Relaxed crystal structures

K2PtTe2 (Immm), relaxed in r2SCAN+rVV10:
{"group": "Immm", "cell": {"a": 10.184, "b": 7.862, "c": 3.968}, "sites": [["Pt", "2a", 0, 0, 0], ["Te", "4h", 0, 0.2234, 0.5], ["K", "4f", 0.2945, 0, 0.5]]}

KAuTe (P63/mmc), relaxed in r2SCAN+rVV10:
{"group": "P6_3/mmc", "cell": {"a": 4.696, "c": 9.529}, "sites": [["K", "2a", 0, 0, 0], ["Au", "2c", "1/3", "2/3", 0.25], ["Te", "2d", "1/3", "2/3", 0.75]]}

KAuTe (Pmma), relaxed in r2SCAN+rVV10:
{"group": "Pmma", "cell": {"a": 7.871, "b": 5.15, "c": 5.158}, "sites": [["Au", "2a", 0, 0, 0], ["Te", "2e", 0.25, 0, 0.3273], ["K", "2f", 0.25, 0.5, 0.7916]]}

KAuTe (Pmma), relaxed in r2SCAN+rVV10:
{"group": "Pmma", "cell": {"a": 5.705, "b": 4.791, "c": 7.205}, "sites": [["Au", "2a", 0, 0, 0], ["Te", "2e", 0.25, 0, 0.3063], ["K", "2f", 0.25, 0.5, 0.7059]]}

K2PtTe (Cmcm), relaxed in r2SCAN+rVV10:
{"group": "Cmcm", "cell": {"a": 10.129, "b": 7.647, "c": 6.129}, "sites": [["Pt", "4a", 0, 0, 0], ["Te", "4c", 0, 0.2756, 0.25], ["K", "8g", 0.3262, 0.1734, 0.25]]}

K2AgAuTe2 (P2/m), relaxed in r2SCAN+rVV10:
{"group": "P2/m", "cell": {"a": 5.651, "b": 4.755, "c": 7.408, "beta": 91.06}, "sites": [["Au", "1a", 0, 0, 0], ["Ag", "1d", 0.5, 0, 0], ["Te", "2m", 0.252, 0, 0.3016], ["K", "2n", 0.2428, 0.5, 0.6932]]}

KAuTe (Cmcm), relaxed in r2SCAN+rVV10:
{"group": "Cmcm", "cell": {"a": 6.814, "b": 8.348, "c": 7.103}, "sites": [["Au", "4a", 0, 0, 0], ["Te", "4c", 0, 0.2267, 0.25], ["K", "4c", 0, 0.6503, 0.25]]}
